Relaxed structures from a DFT study of these cases:
- the reaction O-H* + RuCp2 → O-Ru(C5H5)* + CpH (RuCp2 = bis(cyclopentadienyl)ruthenium) at a full inhibitor layer of bis(dimethylamino)dimethylsilane (bound by SiMe2(NMe2)2 + H* → SiC4H12N* + C2H7N; 2.1 per nm²), less one molecule per cell, on amorphous SiO2 with 4.1 OH per nm²
- bis(cyclopentadienyl)ruthenium adsorbed on a full inhibitor layer of bis(dimethylamino)dimethylsilane (bound by SiMe2(NMe2)2 + H* → SiC4H12N* + C2H7N; 2.1 per nm²), less one molecule per cell, on amorphous SiO2 with 4.1 OH per nm²
- the reaction O-[C4H12NSi]* + RuCp2 → O-Ru(C5H5)* + [C4H12NSi]C5H5 (RuCp2 = bis(cyclopentadienyl)ruthenium) at a full inhibitor layer of bis(dimethylamino)dimethylsilane (bound by SiMe2(NMe2)2 + H* → SiC4H12N* + C2H7N; 2.1 per nm²) on amorphous SiO2 with 4.1 OH per nm²
- the reaction O-[C4H12NSi]* + RuCp2 → O-Ru(C5H5)* + [C4H12NSi]C5H5 (RuCp2 = bis(cyclopentadienyl)ruthenium) at a full inhibitor layer of bis(dimethylamino)dimethylsilane (bound by SiMe2(NMe2)2 + H* → SiC4H12N* + C2H7N; 2.1 per nm²), less one molecule per cell, on amorphous SiO2 with 4.1 OH per nm²
- the reaction O-H* + RuCp2 → O-Ru(C5H5)* + CpH (RuCp2 = bis(cyclopentadienyl)ruthenium) at a full inhibitor layer of bis(dimethylamino)dimethylsilane (bound by SiMe2(NMe2)2 + H* → SiC4H12N* + C2H7N; 2.1 per nm²) on amorphous SiO2 with 4.1 OH per nm²
- bis(cyclopentadienyl)ruthenium adsorbed on a full inhibitor layer of bis(dimethylamino)dimethylsilane (bound by SiMe2(NMe2)2 + H* → SiC4H12N* + C2H7N; 2.1 per nm²) on amorphous SiO2 with 4.1 OH per nm²

They can include metastable forms and reference structures, such as a clean host or a free molecule. Learned potentials proposed many of the starting structures, and made any amorphous part.

A slab (C13H38N2O60RuSi31), relaxed in r2SCAN+rVV10 with the first 34 atoms held:
145
Lattice="12.0481 0 0 -0.1842 12.0409 0 0 0 30" pbc="T T F"
H 6.495 8.504 6
H 1.397 2.37 6.221
H 5.891 4.253 6.189
H 11.44 11.547 6.235
O 0.269 11.591 6.618
O 0.771 2.226 6.933
O 8.161 3.645 7.092
H 10.633 4.226 7.212
Si 6.606 3.958 7.436
Si 6.571 8.685 7.449
Si 0.771 0.764 7.654
O 7.192 10.182 7.744
H 2.94 4.14 7.884
Si 9.444 3.98 8.027
O 5.941 2.668 8.148
O 7.549 7.546 8.092
O 5.076 8.57 8.086
O 2.237 0.405 8.21
O 6.488 5.182 8.481
O 9.145 0.083 8.704
O 11.695 0.874 8.784
O 9.067 5.368 8.81
O 3.884 10.753 8.875
O 9.703 2.679 8.951
Si 7.654 6.183 8.968
Si 7.948 10.878 9.001
Si 3.326 0.06 9.346
Si 10.2 1.178 9.301
Si 4.285 9.267 9.312
O 8.806 9.659 9.647
O 2.968 8.441 9.835
O 6.863 11.426 10.101
O 5.329 9.28 10.562
O 2.308 11.819 10.685
Si 3.017 4.296 9.333
O 2.998 5.89 9.484
O 4.473 1.165 9.663
Si 5.368 2.516 9.666
O 4.391 3.751 9.989
O 1.813 3.58 10.151
O 7.315 6.458 10.523
Si 2.842 7.028 10.588
O 6.557 2.635 10.781
O 10.345 1.073 10.897
Si 9.193 9.481 11.219
O 1.402 6.812 11.308
O 11.744 3.252 11.545
O 10.674 10.014 11.488
O 4.129 7.041 11.591
Si 1.313 3.308 11.671
O 9.008 7.969 11.738
Si 7.095 11.492 11.706
O 9.077 3.157 11.841
Si 10.495 2.309 11.929
Si 4.967 8.408 11.922
O 7.973 0.858 12.016
Si 7.61 2.421 11.996
Si 7.663 7.092 11.964
Si 2.007 0.286 12.14
O 8.153 10.349 12.106
O 1.977 1.921 12.221
O 0.319 11.816 12.343
O 6.404 7.972 12.518
O 1.701 4.583 12.63
O 5.851 11.366 12.729
Si 1.165 6.123 12.765
Si 11.423 10.601 12.797
O 3.992 9.263 12.88
O 7.954 5.971 13.068
O 0.27 9.353 13.311
O 2.743 11.612 13.268
O 10.781 1.785 13.407
O 11.707 6.122 13.378
O 7.086 2.77 13.485
H 9.333 3.886 13.574
H 5.064 5.591 13.718
O 1.935 7.17 13.762
O 10.357 11.216 13.864
Si 3.368 10.286 13.974
Si 1.14 8.481 14.363
H 7.966 10.384 14.357
Si 5.946 11.339 14.387
Si 10.327 0.687 14.521
O 9.332 4.245 14.472
Si 8.569 5.677 14.54
H 4.879 4.066 14.577
C 4.775 5.148 14.674
O 8.749 0.99 14.757
H 3.72 5.385 14.829
Si 7.402 1.89 14.853
Si 11.287 6.489 14.937
O 9.694 6.79 14.947
O 2.281 9.495 14.897
O 7.152 10.377 14.873
O 4.56 10.74 14.948
O 6.212 0.796 14.961
H 0.802 2.665 15.071
H 2.261 3.68 15.121
H 5.925 8.178 15.238
O 0.057 7.845 15.395
C 1.51 3.174 15.729
O 7.432 5.603 15.668
O 11.2 0.862 15.837
O 11.658 5.306 15.936
Si 5.808 5.861 16.038
H 7.556 3.732 16.112
O 7.316 2.797 16.17
C 5.61 7.696 16.166
H 9.758 9.449 16.174
H 2.019 2.397 16.307
H 4.567 7.965 16.348
H 4.285 3.525 16.768
Si 0.581 4.336 16.837
H 6.213 8.136 16.962
C 9.87 9.933 17.133
H 9.774 4.268 17.195
H 2.53 5.845 17.224
H 7.989 11.137 17.345
H 9.756 2.514 17.434
N 5.475 5.084 17.523
Ru 10.731 11.817 17.455
C 4.819 3.8 17.677
C 10.129 3.467 17.839
C 1.706 5.445 17.821
H 11.894 9.242 17.811
C 8.93 10.814 17.766
H 5.535 3.001 17.899
N 11.575 3.477 17.907
C 10.997 9.806 18.019
H 1.127 6.285 18.215
H 11.884 1.39 18.284
H 4.091 3.845 18.496
H 6.671 6.451 18.585
C 0.055 2.426 18.703
H 2.149 4.925 18.673
C 6.175 5.489 18.726
H 1.143 2.475 18.787
H 9.693 3.602 18.837
H 6.941 4.755 19.014
C 9.471 11.198 19.043
C 10.732 10.559 19.204
H 5.478 5.591 19.568
H 11.669 2.405 19.71
H 9.011 11.88 19.742
H 11.403 10.677 20.042

A molecule (C9H17NSi), relaxed in r2SCAN+rVV10:
28
C9H17NSi
Si 0.557 -0.558 0.572
C 2.212 -0.065 1.285
H 2.223 -0.259 2.36
H 3.017 -0.648 0.834
H 2.441 0.992 1.144
C 0.194 -2.333 1.03
H 0.234 -2.452 2.115
H 0.938 -3.003 0.594
H -0.792 -2.666 0.703
C -0.35 -1.069 -2.008
N 0.581 -0.386 -1.133
C 1.263 0.702 -1.805
H -0.86 -1.874 -1.481
H -1.118 -0.387 -2.398
H 0.178 -1.506 -2.865
H 1.832 0.325 -2.664
H 1.962 1.197 -1.132
H 0.559 1.46 -2.173
C -0.782 0.536 1.45
C -2.066 0.177 0.819
C -2.441 1.188 -0.01
C -1.49 2.264 0.1
C -0.529 1.916 0.998
H -0.66 0.317 2.514
H -2.579 -0.763 0.963
H -3.306 1.188 -0.66
H -1.535 3.192 -0.454
H 0.318 2.515 1.301

A slab (C18H44N2O60RuSi31), relaxed in r2SCAN+rVV10 with the first 34 atoms held:
156
Lattice="12.0481 0 0 -0.1842 12.0409 0 0 0 27.5" pbc="T T F"
H 6.495 8.504 6
H 1.397 2.37 6.221
H 5.891 4.253 6.189
H 11.44 11.547 6.235
O 0.269 11.591 6.618
O 0.771 2.226 6.933
O 8.161 3.645 7.092
H 10.633 4.226 7.212
Si 6.606 3.958 7.436
Si 6.571 8.685 7.449
Si 0.771 0.764 7.654
O 7.192 10.182 7.743
H 2.94 4.14 7.884
Si 9.444 3.98 8.027
O 5.941 2.668 8.148
O 7.549 7.546 8.092
O 5.076 8.57 8.086
O 2.237 0.405 8.21
O 6.488 5.182 8.481
O 9.145 0.083 8.704
O 11.695 0.874 8.784
O 9.067 5.368 8.81
O 3.884 10.753 8.875
O 9.703 2.679 8.951
Si 7.654 6.183 8.968
Si 7.948 10.878 9
Si 3.326 0.06 9.347
Si 10.2 1.178 9.301
Si 4.285 9.267 9.312
O 8.806 9.659 9.647
O 2.968 8.441 9.835
O 6.863 11.426 10.101
O 5.329 9.28 10.562
O 2.308 11.819 10.685
Si 3.021 4.295 9.33
O 3.015 5.89 9.467
O 4.473 1.164 9.661
Si 5.366 2.514 9.662
O 4.391 3.748 9.992
O 1.815 3.58 10.146
O 7.322 6.451 10.527
Si 2.847 7.022 10.575
O 6.561 2.629 10.767
O 10.345 1.079 10.898
Si 9.18 9.487 11.228
O 1.402 6.789 11.277
O 11.747 3.26 11.541
O 10.648 10.036 11.54
O 4.129 7.035 11.584
Si 1.318 3.306 11.665
O 9.003 7.973 11.742
Si 7.083 11.501 11.704
O 9.069 3.166 11.829
Si 10.49 2.326 11.917
Si 4.967 8.402 11.919
O 7.969 0.864 12.027
Si 7.604 2.428 11.988
Si 7.664 7.086 11.97
Si 2.002 0.277 12.142
O 8.132 10.353 12.108
O 1.968 1.913 12.219
O 0.315 11.809 12.368
O 6.401 7.962 12.519
O 1.72 4.575 12.625
Si 1.177 6.116 12.743
O 5.822 11.391 12.707
Si 11.404 10.614 12.85
O 3.997 9.258 12.877
O 7.959 5.972 13.082
O 2.74 11.601 13.268
O 10.761 1.813 13.404
O 11.723 6.097 13.358
O 0.22 9.358 13.385
O 7.06 2.8 13.463
H 9.315 3.863 13.573
O 1.945 7.185 13.715
H 4.986 5.742 13.932
O 10.358 11.263 13.931
Si 3.369 10.275 13.974
Si 1.142 8.462 14.378
H 8.002 10.505 14.402
Si 5.93 11.367 14.365
Si 10.289 0.742 14.53
O 9.299 4.202 14.478
Si 8.579 5.659 14.548
O 8.718 1.052 14.775
Si 7.351 1.933 14.843
H 4.805 4.237 14.826
O 7.149 10.424 14.84
O 6.174 0.829 14.928
C 4.743 5.324 14.913
Si 11.324 6.432 14.93
O 9.735 6.736 14.944
O 2.288 9.48 14.895
O 4.562 10.74 14.941
H 1.063 2.606 14.981
H 3.709 5.6 15.132
H 2.374 3.761 15.242
H 6.052 8.272 15.282
O 0.112 7.758 15.413
C 1.636 3.135 15.746
O 7.465 5.606 15.7
O 11.159 0.895 15.859
O 11.704 5.2 15.871
H 9.45 9.231 15.996
H 7.478 3.772 16.109
O 7.232 2.837 16.16
Si 5.899 6.01 16.19
H 2.18 2.386 16.326
C 5.864 7.852 16.272
H 11.151 1.768 16.363
H 4.892 8.219 16.612
Si 0.499 4.148 16.8
H 6.634 8.267 16.928
C 9.813 9.179 17.01
H 4.414 3.709 17.07
H 9.688 4.283 17.125
H 11.123 10.983 17.176
H 6.324 10.656 17.306
N 11.354 3.052 17.489
C 10.708 10.099 17.634
N 5.607 5.313 17.721
H 2.178 5.731 17.679
H 8.178 0.68 17.755
H 8.863 7.299 17.767
C 10.069 3.621 17.901
C 4.957 4.037 17.956
C 9.497 8.154 17.953
H 9.339 2.821 18.051
C 1.374 5.129 18.111
H 0.79 1.742 18.229
H 5.676 3.25 18.214
C 6.838 10.866 18.231
C 11.875 2.157 18.53
C 7.728 11.956 18.469
H 0.679 5.813 18.605
H 11.186 1.319 18.676
H 6.76 6.772 18.711
Ru 8.817 10.084 18.72
H 4.241 4.128 18.781
H 10.151 4.189 18.838
H 1.82 4.487 18.872
C 6.325 5.787 18.889
C 10.939 9.646 18.97
H 7.139 5.103 19.175
C 10.189 8.446 19.169
C 6.75 10.094 19.429
H 12.001 2.673 19.491
H 6.146 9.211 19.57
H 5.65 5.871 19.749
H 11.571 10.126 19.702
C 8.191 11.858 19.819
H 10.155 7.861 20.076
H 9.057 0.497 20.308
C 7.587 10.706 20.412
H 7.733 10.364 21.425

A slab (C18H44N2O60RuSi31), relaxed in r2SCAN+rVV10 with the first 34 atoms held:
156
Lattice="12.0481 0 0 -0.1842 12.0409 0 0 0 27.5" pbc="T T F"
H 6.495 8.504 6
H 1.397 2.37 6.221
H 5.891 4.253 6.189
H 11.44 11.547 6.235
O 0.269 11.591 6.618
O 0.771 2.226 6.933
O 8.161 3.645 7.092
H 10.633 4.226 7.212
Si 6.606 3.958 7.436
Si 6.571 8.685 7.449
Si 0.771 0.764 7.654
O 7.192 10.182 7.743
H 2.94 4.14 7.884
Si 9.444 3.98 8.027
O 5.941 2.668 8.148
O 7.549 7.546 8.092
O 5.076 8.57 8.086
O 2.237 0.405 8.21
O 6.488 5.182 8.481
O 9.145 0.083 8.704
O 11.695 0.874 8.784
O 9.067 5.368 8.81
O 3.884 10.753 8.875
O 9.703 2.679 8.951
Si 7.654 6.183 8.968
Si 7.948 10.878 9
Si 3.326 0.06 9.347
Si 10.2 1.178 9.301
Si 4.285 9.267 9.312
O 8.806 9.659 9.647
O 2.968 8.441 9.835
O 6.863 11.426 10.101
O 5.329 9.28 10.562
O 2.308 11.819 10.685
Si 3.009 4.289 9.33
O 2.981 5.883 9.482
O 4.471 1.166 9.662
Si 5.366 2.517 9.67
O 4.382 3.749 9.989
O 1.8 3.561 10.133
O 7.301 6.464 10.515
Si 2.839 7.026 10.582
O 6.533 2.634 10.812
O 10.34 1.085 10.901
Si 9.191 9.488 11.22
O 1.399 6.813 11.304
O 10.671 10.02 11.508
O 11.737 3.258 11.566
O 4.131 7.03 11.579
Si 1.309 3.299 11.657
O 9.014 7.97 11.717
Si 7.087 11.478 11.714
O 9.051 3.161 11.843
Si 10.471 2.326 11.93
Si 7.671 7.095 11.949
Si 4.97 8.398 11.917
O 7.951 0.851 12.04
Si 7.593 2.415 12.025
Si 2.001 0.278 12.137
O 8.155 10.35 12.099
O 1.964 1.913 12.218
O 0.319 11.8 12.352
O 6.4 7.95 12.521
O 1.733 4.573 12.603
O 5.834 11.331 12.726
Si 1.188 6.108 12.757
Si 11.427 10.585 12.819
O 3.979 9.244 12.869
O 8.013 5.957 13.018
O 0.248 9.318 13.334
O 2.737 11.605 13.263
O 10.731 1.8 13.417
O 11.746 6.069 13.403
O 7.116 2.762 13.535
H 9.226 3.864 13.69
H 5.068 5.562 13.666
O 1.963 7.155 13.748
O 10.404 11.22 13.918
Si 3.356 10.272 13.958
Si 1.153 8.453 14.365
Si 5.926 11.316 14.387
Si 10.323 0.685 14.527
H 4.949 3.999 14.468
Si 8.575 5.754 14.524
O 9.285 4.295 14.553
C 4.804 5.072 14.607
O 8.747 0.934 14.813
H 0.875 2.748 14.763
H 3.742 5.268 14.768
O 6.193 0.783 14.928
Si 7.403 1.859 14.904
O 9.746 6.813 14.936
O 2.277 9.482 14.889
O 7.07 10.307 14.888
O 4.533 10.724 14.939
Si 11.319 6.453 14.954
H 2.302 3.74 15.075
H 7.963 10.606 15.078
O 0.12 7.782 15.421
C 1.518 3.15 15.55
O 7.39 5.974 15.574
O 11.231 0.835 15.834
H 5.377 8.207 15.782
H 1.992 2.295 16.039
O 11.652 5.26 15.969
Si 5.81 5.788 15.987
H 10.1 9.597 16.066
O 7.44 2.707 16.241
H 11.239 1.699 16.349
H 6.837 3.462 16.527
C 5.153 7.434 16.522
H 4.067 7.402 16.65
Si 0.493 4.125 16.745
H 7.998 8.056 16.713
H 4.109 3.66 16.898
C 9.424 9.765 16.891
H 9.641 4.027 17.098
C 8.315 8.936 17.247
N 5.941 4.621 17.285
N 11.426 2.983 17.479
H 5.592 7.763 17.465
H 2.204 5.69 17.599
C 4.791 3.843 17.729
C 9.495 10.838 17.834
H 10.223 11.631 17.811
C 10.087 3.415 17.88
H 9.443 2.541 18.008
C 1.499 4.985 18.047
H 5.123 2.873 18.114
H 7.653 5.577 18.062
H 0.972 1.801 18.21
H 0.384 8.058 18.16
H 10.505 6.188 18.35
C 6.808 4.98 18.409
C 7.703 9.498 18.408
C -0.008 2.164 18.529
H 4.242 4.357 18.525
H 2.073 4.272 18.641
H 11.416 1.289 18.729
H 0.856 5.547 18.728
H 10.102 3.975 18.826
C 8.433 10.671 18.773
H 7.202 4.072 18.878
Ru 9.76 8.935 18.862
H 6.838 9.111 18.925
C 11.704 7.981 18.953
C 10.679 6.987 19.054
H 6.266 5.553 19.172
H 0.111 2.719 19.468
H 8.215 11.318 19.609
C 11.574 8.861 20.071
C 9.918 7.255 20.235
H 0.154 9.713 20.281
H 9.076 6.681 20.592
C 10.47 8.415 20.861
H 10.119 8.869 21.775

A slab (C18H44N2O60RuSi31), relaxed in r2SCAN+rVV10 with the first 34 atoms held:
156
Lattice="12.0481 0 0 -0.1842 12.0409 0 0 0 27.5" pbc="T T F"
H 6.495 8.504 6
H 1.397 2.37 6.221
H 5.891 4.253 6.189
H 11.44 11.547 6.235
O 0.269 11.591 6.618
O 0.771 2.226 6.933
O 8.161 3.645 7.092
H 10.633 4.226 7.212
Si 6.606 3.958 7.436
Si 6.571 8.685 7.449
Si 0.771 0.764 7.654
O 7.192 10.182 7.743
H 2.94 4.14 7.884
Si 9.444 3.98 8.027
O 5.941 2.668 8.148
O 7.549 7.546 8.092
O 5.076 8.57 8.086
O 2.237 0.405 8.21
O 6.488 5.182 8.481
O 9.145 0.083 8.704
O 11.695 0.874 8.784
O 9.067 5.368 8.81
O 3.884 10.753 8.875
O 9.703 2.679 8.951
Si 7.654 6.183 8.968
Si 7.948 10.878 9
Si 3.326 0.06 9.347
Si 10.2 1.178 9.301
Si 4.285 9.267 9.312
O 8.806 9.659 9.647
O 2.968 8.441 9.835
O 6.863 11.426 10.101
O 5.329 9.28 10.562
O 2.308 11.819 10.685
Si 3.022 4.294 9.329
O 3.017 5.89 9.464
O 4.472 1.164 9.661
Si 5.365 2.514 9.662
O 4.392 3.749 9.992
O 1.817 3.579 10.145
O 7.323 6.45 10.528
Si 2.848 7.021 10.573
O 6.56 2.628 10.767
O 10.345 1.08 10.898
Si 9.178 9.488 11.229
O 1.402 6.786 11.272
O 11.747 3.262 11.537
O 10.646 10.038 11.544
O 4.129 7.034 11.582
Si 1.318 3.306 11.665
O 9.004 7.972 11.741
Si 7.083 11.5 11.705
O 9.067 3.168 11.826
Si 10.489 2.33 11.913
Si 4.968 8.4 11.918
O 7.969 0.864 12.029
Si 7.603 2.428 11.987
Si 7.665 7.085 11.971
Si 2.002 0.276 12.143
O 8.13 10.351 12.107
O 1.966 1.913 12.219
O 0.315 11.808 12.372
O 6.4 7.96 12.519
O 1.721 4.574 12.625
Si 1.178 6.116 12.739
O 5.822 11.391 12.709
O 3.995 9.256 12.875
Si 11.401 10.615 12.854
O 7.96 5.972 13.085
O 2.741 11.601 13.268
O 10.758 1.82 13.401
O 11.723 6.099 13.351
O 0.214 9.357 13.392
O 7.062 2.801 13.463
H 9.315 3.861 13.57
O 1.944 7.186 13.709
O 10.359 11.269 13.937
H 4.976 5.826 13.96
Si 3.369 10.274 13.972
Si 1.141 8.461 14.378
Si 5.93 11.369 14.367
Si 10.291 0.751 14.529
O 9.297 4.197 14.476
Si 8.581 5.654 14.549
H 8.028 10.577 14.499
O 8.717 1.049 14.776
Si 7.351 1.936 14.844
H 4.794 4.298 14.812
O 7.145 10.426 14.849
O 6.173 0.832 14.926
C 4.74 5.382 14.931
Si 11.328 6.425 14.927
O 9.739 6.728 14.948
O 2.288 9.478 14.893
O 4.564 10.734 14.94
H 1.118 2.561 15.046
H 2.382 3.78 15.25
H 3.71 5.659 15.168
O 0.118 7.748 15.414
H 6.104 8.303 15.354
O 7.469 5.6 15.704
C 1.674 3.144 15.784
O 11.163 0.914 15.855
O 11.715 5.186 15.855
H 9.432 9.148 16.002
H 7.475 3.776 16.11
O 7.235 2.838 16.161
Si 5.916 6.024 16.214
C 5.916 7.864 16.336
H 11.153 1.786 16.359
H 2.255 2.444 16.389
H 4.955 8.243 16.692
Si 0.51 4.157 16.809
H 4.415 3.722 17.042
H 6.7 8.25 16.995
C 9.834 9.144 17.002
H 11.139 10.962 17.044
H 9.709 4.312 17.152
H 6.39 10.672 17.327
N 11.365 3.06 17.495
C 10.747 10.093 17.551
H 8.25 0.7 17.727
N 5.62 5.299 17.731
H 2.165 5.768 17.681
C 10.085 3.635 17.917
C 4.946 4.031 17.941
H 8.928 7.292 17.875
C 9.563 8.157 17.999
H 9.347 2.84 18.058
C 1.358 5.17 18.114
H 0.795 1.732 18.214
H 5.649 3.231 18.203
C 6.914 10.893 18.242
C 11.883 2.149 18.524
C 7.809 11.985 18.454
H 0.651 5.862 18.581
H 11.19 1.312 18.659
Ru 8.899 10.115 18.71
H 4.216 4.125 18.755
H 6.786 6.725 18.752
H 10.175 4.188 18.863
H 1.797 4.549 18.898
C 6.334 5.745 18.913
C 11.034 9.698 18.894
H 7.132 5.043 19.198
C 10.301 8.504 19.173
H -0.034 2.652 19.491
C 6.845 10.136 19.451
H 6.242 9.255 19.613
H 11.693 10.211 19.578
H 5.651 5.83 19.768
C 8.293 11.903 19.798
H 10.308 7.957 20.104
H 9.166 0.547 20.269
C 7.697 10.759 20.414
H 7.858 10.43 21.429

A slab (C8H34N2O60Si31), relaxed in r2SCAN+rVV10 with the first 34 atoms held:
135
Lattice="12.0481 0 0 -0.1842 12.0409 0 0 0 27.5" pbc="T T F"
H 6.495 8.504 6
H 1.397 2.37 6.221
H 5.891 4.253 6.189
H 11.44 11.547 6.235
O 0.269 11.591 6.618
O 0.771 2.226 6.933
O 8.161 3.645 7.092
H 10.633 4.226 7.212
Si 6.606 3.958 7.436
Si 6.571 8.685 7.449
Si 0.771 0.764 7.654
O 7.192 10.182 7.743
H 2.94 4.14 7.884
Si 9.444 3.98 8.027
O 5.941 2.668 8.148
O 7.549 7.546 8.092
O 5.076 8.57 8.086
O 2.237 0.405 8.21
O 6.488 5.182 8.481
O 9.145 0.083 8.704
O 11.695 0.874 8.784
O 9.067 5.368 8.81
O 3.884 10.753 8.875
O 9.703 2.679 8.951
Si 7.654 6.183 8.968
Si 7.948 10.878 9
Si 3.326 0.06 9.347
Si 10.2 1.178 9.301
Si 4.285 9.267 9.312
O 8.806 9.659 9.647
O 2.968 8.441 9.835
O 6.863 11.426 10.101
O 5.329 9.28 10.562
O 2.308 11.819 10.685
Si 3.018 4.295 9.33
O 3.01 5.889 9.471
O 4.473 1.164 9.662
Si 5.365 2.515 9.663
O 4.388 3.748 9.991
O 1.811 3.581 10.144
O 7.318 6.455 10.525
Si 2.847 7.024 10.578
O 6.557 2.634 10.772
O 10.342 1.076 10.899
Si 9.186 9.486 11.224
O 1.401 6.8 11.282
O 11.742 3.254 11.54
O 10.658 10.032 11.522
O 4.13 7.036 11.584
Si 1.312 3.306 11.663
O 9.007 7.973 11.737
Si 7.086 11.493 11.707
O 9.068 3.159 11.838
Si 10.489 2.318 11.924
Si 4.967 8.404 11.92
O 7.963 0.861 12.022
Si 7.601 2.424 11.992
Si 7.666 7.09 11.965
Si 2.004 0.28 12.141
O 8.143 10.351 12.109
O 1.97 1.917 12.217
O 0.316 11.814 12.357
O 6.403 7.964 12.518
O 1.703 4.579 12.623
Si 1.165 6.121 12.742
O 5.838 11.365 12.725
Si 11.412 10.611 12.831
O 3.992 9.257 12.877
O 7.968 5.972 13.07
O 11.704 6.118 13.346
O 2.738 11.604 13.268
O 10.769 1.803 13.409
O 0.239 9.355 13.352
O 7.063 2.787 13.472
H 9.306 3.863 13.571
O 1.933 7.172 13.732
H 5.004 5.65 13.804
O 10.368 11.247 13.915
Si 3.365 10.276 13.973
Si 1.136 8.466 14.37
H 7.983 10.418 14.417
Si 5.936 11.343 14.385
Si 10.297 0.719 14.527
O 9.311 4.215 14.471
Si 8.573 5.662 14.542
H 4.807 4.135 14.681
O 8.725 1.027 14.758
Si 7.363 1.91 14.846
C 4.734 5.221 14.772
O 6.184 0.81 14.938
H 0.985 2.635 14.88
Si 11.308 6.449 14.919
O 2.282 9.479 14.893
O 7.14 10.393 14.881
O 4.554 10.735 14.946
H 3.691 5.49 14.957
O 9.718 6.743 14.966
H 2.361 3.709 15.146
H 6.017 8.234 15.307
O 0.084 7.786 15.402
C 1.597 3.115 15.648
O 7.434 5.601 15.667
O 11.156 0.855 15.864
O 11.712 5.222 15.857
H 7.482 3.757 16.101
Si 5.834 5.911 16.094
H 2.104 2.32 16.201
O 7.263 2.816 16.162
C 5.684 7.747 16.226
H 11.169 1.73 16.355
H 4.645 8.037 16.403
Si 0.517 4.143 16.744
H 4.145 3.726 16.949
H 6.287 8.166 17.034
H 9.707 4.26 17.1
N 11.389 3.055 17.466
N 5.563 5.134 17.591
H 2.231 5.717 17.588
C 4.811 3.911 17.791
H 5.468 3.04 17.899
C 10.094 3.6 17.874
H 9.376 2.788 18.013
C 1.443 5.105 18.036
H 0.858 1.788 18.212
C 11.939 2.191 18.516
H 6.998 6.351 18.533
H 0.763 5.777 18.566
H 11.27 1.344 18.686
H 4.197 3.993 18.695
C 6.429 5.437 18.714
H 10.162 4.163 18.815
H 1.916 4.454 18.772
H 7.149 4.625 18.898
H 0.017 2.727 19.466
H 5.847 5.579 19.633

A slab (C18H44N2O60RuSi31), relaxed in r2SCAN+rVV10 with the first 34 atoms held:
156
Lattice="12.0481 0 0 -0.1842 12.0409 0 0 0 27.5" pbc="T T F"
H 6.495 8.504 6
H 1.397 2.37 6.221
H 5.891 4.253 6.189
H 11.44 11.547 6.235
O 0.269 11.591 6.618
O 0.771 2.226 6.933
O 8.161 3.645 7.092
H 10.633 4.226 7.212
Si 6.606 3.958 7.436
Si 6.571 8.685 7.449
Si 0.771 0.764 7.654
O 7.192 10.182 7.743
H 2.94 4.14 7.884
Si 9.444 3.98 8.027
O 5.941 2.668 8.148
O 7.549 7.546 8.092
O 5.076 8.57 8.086
O 2.237 0.405 8.21
O 6.488 5.182 8.481
O 9.145 0.083 8.704
O 11.695 0.874 8.784
O 9.067 5.368 8.81
O 3.884 10.753 8.875
O 9.703 2.679 8.951
Si 7.654 6.183 8.968
Si 7.948 10.878 9
Si 3.326 0.06 9.347
Si 10.2 1.178 9.301
Si 4.285 9.267 9.312
O 8.806 9.659 9.647
O 2.968 8.441 9.835
O 6.863 11.426 10.101
O 5.329 9.28 10.562
O 2.308 11.819 10.685
Si 3.014 4.309 9.322
O 3.036 5.901 9.47
O 4.467 1.164 9.659
Si 5.352 2.517 9.655
O 4.367 3.742 9.989
O 1.786 3.62 10.125
O 7.313 6.459 10.52
Si 2.857 7.03 10.579
O 6.528 2.654 10.761
O 10.332 1.087 10.903
Si 9.214 9.482 11.21
O 1.394 6.804 11.252
O 11.713 3.297 11.496
O 10.697 10.014 11.487
Si 1.282 3.333 11.635
O 4.121 7.054 11.607
O 9.025 3.197 11.716
O 9.022 7.968 11.729
Si 7.106 11.471 11.74
Si 10.435 2.385 11.865
Si 4.974 8.42 11.932
O 7.899 0.886 12.04
Si 7.585 2.461 11.966
Si 7.682 7.086 11.956
Si 1.976 0.311 12.114
O 8.224 10.38 12.092
O 1.944 1.948 12.189
O 0.281 11.866 12.303
O 6.413 7.952 12.516
O 1.667 4.593 12.619
Si 1.138 6.138 12.709
Si 11.394 10.661 12.794
O 3.987 9.28 12.878
O 5.961 11.199 12.851
O 8.007 5.931 13.027
O 2.676 11.622 13.249
O 11.668 6.136 13.301
O 10.685 1.951 13.393
O 7.076 2.876 13.441
H 5.253 5.177 13.427
O 0.205 9.417 13.378
O 1.893 7.195 13.704
O 10.361 11.348 13.849
Si 3.34 10.315 13.951
H 9.876 3.804 14.11
H 3.761 5.23 14.345
Si 1.112 8.496 14.348
H 4.827 3.814 14.45
C 4.802 4.902 14.384
Si 10.249 0.796 14.464
Si 8.535 5.625 14.522
Si 5.954 11.337 14.529
O 9.187 4.146 14.686
O 6.1 0.906 14.794
O 8.697 1.1 14.772
Si 7.316 1.958 14.791
H 1.073 2.654 14.928
Si 11.29 6.458 14.875
O 9.695 6.703 14.932
H 5.82 8.122 14.93
O 2.266 9.49 14.879
O 4.454 10.845 14.949
H 2.417 3.76 15.229
H 8.958 9.697 15.279
O 0.063 7.787 15.378
O 7.025 10.568 15.383
H 4.195 7.723 15.514
O 7.333 5.653 15.59
C 1.647 3.156 15.71
C 5.264 7.599 15.71
O 11.169 0.958 15.774
O 11.71 5.206 15.778
Si 5.66 5.793 15.761
O 7.15 2.809 16.155
H 7.536 3.692 16.168
H 10.296 9.012 16.225
H 11.16 1.822 16.27
H 2.152 2.38 16.29
C 9.304 9.477 16.285
H 4.434 3.332 16.629
H 5.497 8.125 16.636
Si 0.521 4.199 16.741
H 7.878 7.726 16.696
H 5.252 0.483 16.812
H 9.789 11.62 16.961
C 8.324 8.637 17.063
H 9.745 4.399 17.179
H 4.178 10.012 17.239
C 9.308 10.682 17.191
N 5.214 5.163 17.295
N 11.389 3.123 17.469
C 4.719 3.826 17.555
H 2.245 5.769 17.567
Ru 7.092 10.486 17.563
C 5.346 11.887 17.636
C 10.104 3.669 17.902
C 4.881 10.544 17.858
H 9.362 2.866 17.966
H 5.479 3.199 18.039
C 1.392 5.245 18.009
H 0.831 1.79 18.145
H 3.842 3.865 18.213
H 6.048 6.815 18.294
H 0.709 5.996 18.414
C 8.385 8.984 18.425
C 11.921 2.197 18.47
C 5.679 5.809 18.506
C 9.018 10.272 18.505
H 11.235 1.354 18.599
C 6.438 0.201 18.653
H 6.95 1.147 18.741
H 1.769 4.648 18.842
H 10.175 4.151 18.888
H 6.496 5.244 18.981
C 5.52 10.068 19.027
H 4.867 5.894 19.242
H 8.007 8.411 19.26
H 0.009 2.68 19.447
H 9.208 10.829 19.411
H 5.384 9.095 19.474
C 6.381 11.106 19.516
H 6.995 11.046 20.402
